Relaxed structures from a DFT study of As on Si's site next to P on Si's site in SiO2 (P3221)

They can include metastable forms, forms that only their symmetry keeps from distorting, and reference structures, such as a clean host or a free molecule. Many lattices were held, and may come from another functional. Learned potentials proposed many of the starting structures, and made any amorphous part.

A supercell with the defect (1 As, 96 O, 1 P and 46 Si atoms, charge -1, net moment 1 μB), relaxed in HSE06:
144
Lattice="-12.2981 4.2602 0 -2.4596 -12.7805 0 7.3788 4.2602 10.8321" pbc="T T T"
Si -6.136 -10.559 0.006
Si -8.575 -6.333 0.022
Si -10.909 -1.96 0.051
Si -8.602 2.256 0.073
O -2.162 -5.99 0.636
O -12.048 2.448 0.61
O -4.716 -10.282 0.706
O -7.145 -6.127 0.726
O -12.058 -5.987 0.66
O -7.142 -2.954 0.714
O -4.719 -1.856 0.666
O -9.478 -1.735 0.742
O -7.138 2.521 0.676
O -2.249 -10.948 1.077
O -9.638 -6.829 1.126
O -4.628 -6.737 1.078
O -2.219 -2.547 1.129
O -11.994 -2.443 1.142
O -4.715 1.691 1.121
O -9.611 1.84 1.254
Si -8.395 -2.539 1.633
Si -3.654 -10.742 1.828
Si -11.073 -6.56 1.816
Si -6.048 -6.568 1.818
Si -1.152 -6.485 1.792
Si -3.658 -2.287 1.799
Si -6.139 1.99 1.827
Si -11.082 2.101 1.868
O -9.108 -3.844 2.241
O -1.664 -7.868 2.445
O -6.453 -7.969 2.501
O -11.642 -7.911 2.456
O -4.118 -3.658 2.497
O 0.725 -3.536 2.546
O -6.729 0.676 2.507
O -1.689 0.667 2.512
O -7.818 -1.657 2.809
O -1.103 -5.367 2.943
O -3.559 -1.12 2.907
O 1.113 -0.921 2.888
O -5.957 3.14 2.935
O -3.546 -9.604 2.963
O -10.953 -5.461 2.998
O -5.953 -5.443 2.974
Si -9.973 -4.3 3.523
Si -7.478 -8.543 3.616
Si -2.622 -8.458 3.608
Si -5.043 -4.3 3.649
Si -7.484 -0.284 3.578
Si -2.637 -0.013 3.625
Si 2.063 0.178 3.644
Si -0.191 -4.248 3.658
O 1.141 1.485 3.994
O -10.853 -3.103 4.147
O -8.376 -7.335 4.173
O -3.603 -7.316 4.187
O -8.826 0.216 4.226
O -5.982 -3.198 4.324
O -1.183 -3.173 4.327
O -3.595 1.094 4.309
O -8.952 -4.828 4.656
O -6.372 -0.638 4.714
As -8.888 2.087 4.712
O -4.111 -4.876 4.83
O 0.696 -4.941 4.808
O -1.738 -0.665 4.791
O -4.162 3.597 4.829
O -1.748 -8.965 4.869
O 2.723 -0.247 5.012
Si -8.467 -6.212 5.321
Si 1.247 2.359 5.349
Si -3.614 -6.281 5.423
Si 1.294 -6.32 5.376
Si -6.006 -2.021 5.424
Si -1.177 -2.023 5.456
Si -3.629 2.222 5.454
O -7.025 -6.012 6.015
O 0.287 -1.779 6.035
O 2.721 2.525 5.977
O -2.154 -6.091 6.053
O -9.583 -1.855 6.078
O -4.561 -1.814 6.097
O -2.174 2.466 6.08
O -6.767 2.865 6.302
O 2.775 -2.645 6.353
O 0.283 -6.901 6.503
O 0.293 1.788 6.527
O -7.045 6.144 6.456
O -4.606 -6.802 6.589
O -7.058 -2.452 6.569
O -2.12 -2.492 6.68
O -4.559 1.706 6.71
Si 1.409 -2.279 7.089
Si 3.789 2.038 7.086
Si -1.129 -6.564 7.203
Si -6.067 -6.52 7.203
Si -8.514 -2.224 7.207
Si -1.135 1.999 7.225
Si -3.584 -2.259 7.289
P -5.977 2.108 7.26
O 3.477 0.632 7.786
O -6.533 0.743 7.784
O -4.102 -3.634 7.941
O 0.854 -3.587 7.883
O -1.622 0.619 7.9
O -4.151 4.885 7.857
O -1.68 -7.87 7.965
O -8.959 -3.577 7.954
O 1.554 -1.134 8.227
O 3.838 3.193 8.228
O -1.006 -5.38 8.284
O 3.87 -5.283 8.283
O -6.006 -5.393 8.355
O -3.554 -1.095 8.411
O -1.095 3.139 8.369
O -5.718 2.89 8.597
Si 2.463 0.016 8.857
Si -7.488 0.086 8.946
Si 2.311 -8.525 8.986
Si -5.089 -4.263 9.047
Si -0.106 -4.245 8.986
Si -2.567 0.005 9.057
Si -4.949 4.239 9.094
Si -0.181 4.26 9.083
O 1.546 1.241 9.364
O 3.896 -3.039 9.607
O 1.374 -7.414 9.679
O -1.086 -3.161 9.668
O -6.029 -3.114 9.665
O -3.444 1.178 9.726
O -6.011 5.282 9.689
O -1.137 5.362 9.769
O -6.549 -0.58 10.077
O 3.274 -0.562 10.14
O 5.646 3.537 10.132
O -4.194 -4.905 10.214
O 0.768 -4.915 10.17
O -1.657 -0.677 10.195
O 0.724 3.575 10.232
O -3.952 3.726 10.247
Si 1.305 2.136 10.671
Si -6.108 -1.961 10.794
Si 3.776 -1.946 10.787
Si 6.181 2.187 10.811
